Relaxed structures from a DFT study of interstitial F at the extrinsic stacking fault on (111) in Cu (Fm-3m)

They can include metastable forms and reference structures, such as a clean host or a free molecule. Learned potentials proposed many of the starting structures, and made any amorphous part.

A guest at one site (Cu156F), relaxed in r2SCAN:
157
Lattice="7.5852 -4.3793 0 0 8.7586 0 0 0 26.8477" pbc="T T T"
Cu 6.29 -2.189 0.006
Cu 5.061 -0.002 0.009
Cu 7.57 0.028 0.006
Cu 6.353 2.19 0.006
Cu 2.529 4.383 0.009
Cu 5.073 4.406 0.006
Cu 7.582 4.377 0.009
Cu 1.249 6.542 0.006
Cu 3.809 6.542 0.006
Cu 2.53 -0.196 0.18
Cu 1.094 2.289 0.181
Cu 3.963 2.287 0.179
Cu 5.057 -2.92 2.095
Cu 7.562 -2.943 2.131
Cu 3.825 -0.738 2.131
Cu 6.338 -0.739 2.088
Cu 5.08 1.437 2.131
Cu 2.529 1.46 2.123
Cu 6.305 3.64 2.088
Cu 1.273 3.682 2.131
Cu 3.784 3.681 2.13
Cu 0 5.839 2.095
Cu 2.529 5.858 2.088
Cu 1.233 8.021 2.131
Cu 2.529 -1.455 4.166
Cu 5.068 -1.463 4.163
Cu 1.262 0.729 4.176
Cu 3.795 0.729 4.176
Cu 6.329 0.722 4.163
Cu 0.004 2.918 4.166
Cu 2.529 2.923 4.176
Cu 5.053 2.917 4.166
Cu 7.575 2.917 4.163
Cu 1.267 5.12 4.163
Cu 3.79 5.12 4.163
Cu 6.313 5.102 4.163
Cu 3.794 -2.187 6.218
Cu 6.323 -2.192 6.219
Cu 2.529 0.001 6.224
Cu 5.061 -0.002 6.22
Cu 1.265 2.189 6.224
Cu 3.792 2.189 6.224
Cu 6.32 2.187 6.218
Cu 0.003 4.379 6.218
Cu 2.529 4.384 6.22
Cu 5.054 4.379 6.218
Cu 7.582 4.377 6.22
Cu 1.263 6.572 6.218
Cu 5.057 -2.919 8.272
Cu 1.264 -0.73 8.273
Cu 3.793 -0.73 8.273
Cu 6.323 -0.731 8.271
Cu 0 1.459 8.273
Cu 2.529 1.46 8.277
Cu 5.057 1.459 8.273
Cu 1.265 3.65 8.273
Cu 3.792 3.65 8.273
Cu 6.32 3.649 8.271
Cu 0 5.839 8.272
Cu 2.529 5.841 8.271
Cu 6.321 -3.65 10.33
Cu 2.529 -1.459 10.331
Cu 5.058 -1.46 10.33
Cu 1.263 0.729 10.331
Cu 3.794 0.729 10.331
Cu 6.322 0.729 10.33
Cu 0.001 2.919 10.331
Cu 2.529 2.921 10.331
Cu 5.057 2.919 10.331
Cu 1.265 5.11 10.33
Cu 3.792 5.11 10.33
Cu -0.001 7.299 10.33
Cu 5.057 -2.919 12.387
Cu 1.264 -0.73 12.387
Cu 3.793 -0.73 12.387
Cu 6.321 -0.73 12.387
Cu 0 1.46 12.387
Cu 2.529 1.46 12.387
Cu 5.057 1.46 12.387
Cu 1.264 3.65 12.387
Cu 3.793 3.65 12.387
Cu 6.321 3.65 12.387
Cu 0 5.839 12.387
Cu 2.529 5.839 12.387
Cu 3.792 -2.19 14.444
Cu 6.321 -2.189 14.444
Cu 0.001 0.001 14.444
Cu 2.529 -0.001 14.443
Cu 5.057 0.001 14.444
Cu 1.263 2.191 14.443
Cu 3.794 2.191 14.443
Cu 6.322 2.191 14.444
Cu -0.001 4.38 14.444
Cu 2.529 4.379 14.444
Cu 5.058 4.38 14.444
Cu 1.265 6.568 14.444
Cu 5.057 -2.919 16.503
Cu 1.265 -0.73 16.502
Cu 3.792 -0.73 16.502
Cu 6.32 -0.729 16.503
Cu 0 1.461 16.502
Cu 2.529 1.46 16.498
Cu 5.057 1.461 16.502
Cu 1.264 3.65 16.502
Cu 3.793 3.65 16.502
Cu 6.323 3.651 16.503
Cu 0 5.839 16.503
Cu 2.529 5.838 16.503
Cu 6.323 -3.647 18.556
Cu 5.054 -1.459 18.556
Cu 7.582 -1.457 18.554
Cu 1.265 0.731 18.55
Cu 3.792 0.731 18.55
Cu 6.32 0.733 18.556
Cu 2.529 2.919 18.55
Cu 5.061 2.922 18.554
Cu 1.263 5.107 18.556
Cu 3.794 5.107 18.556
Cu 0.003 7.299 18.556
Cu 2.529 7.295 18.554
Cu 6.313 -2.182 20.611
Cu 0.004 0.002 20.609
Cu 2.529 -0.003 20.598
Cu 5.053 0.003 20.609
Cu 7.575 0.003 20.611
Cu 1.262 2.191 20.598
Cu 3.795 2.191 20.598
Cu 6.329 2.198 20.611
Cu 2.529 4.375 20.609
Cu 5.068 4.383 20.611
Cu 1.267 6.559 20.611
Cu 3.79 6.559 20.611
Cu 7.562 -2.896 22.643
Cu 3.784 -0.761 22.644
Cu 5.08 1.483 22.644
Cu 1.233 3.658 22.644
Cu 3.825 3.658 22.643
Cu 1.273 7.997 22.643
Cu 5.057 -2.919 22.68
Cu 6.305 -0.72 22.687
Cu 2.529 1.46 22.652
Cu 6.338 3.659 22.687
Cu 0 5.839 22.68
Cu 2.529 5.82 22.687
Cu 1.094 0.631 24.593
Cu 3.963 0.633 24.595
Cu 2.53 3.116 24.594
Cu 5.073 -1.486 24.769
Cu 7.582 -1.457 24.765
Cu 6.353 0.73 24.769
Cu 5.061 2.922 24.766
Cu 7.57 2.892 24.769
Cu 1.249 5.137 24.769
Cu 3.809 5.137 24.769
Cu 6.29 5.109 24.769
Cu 2.529 7.295 24.765
F 2.526 1.46 25.811
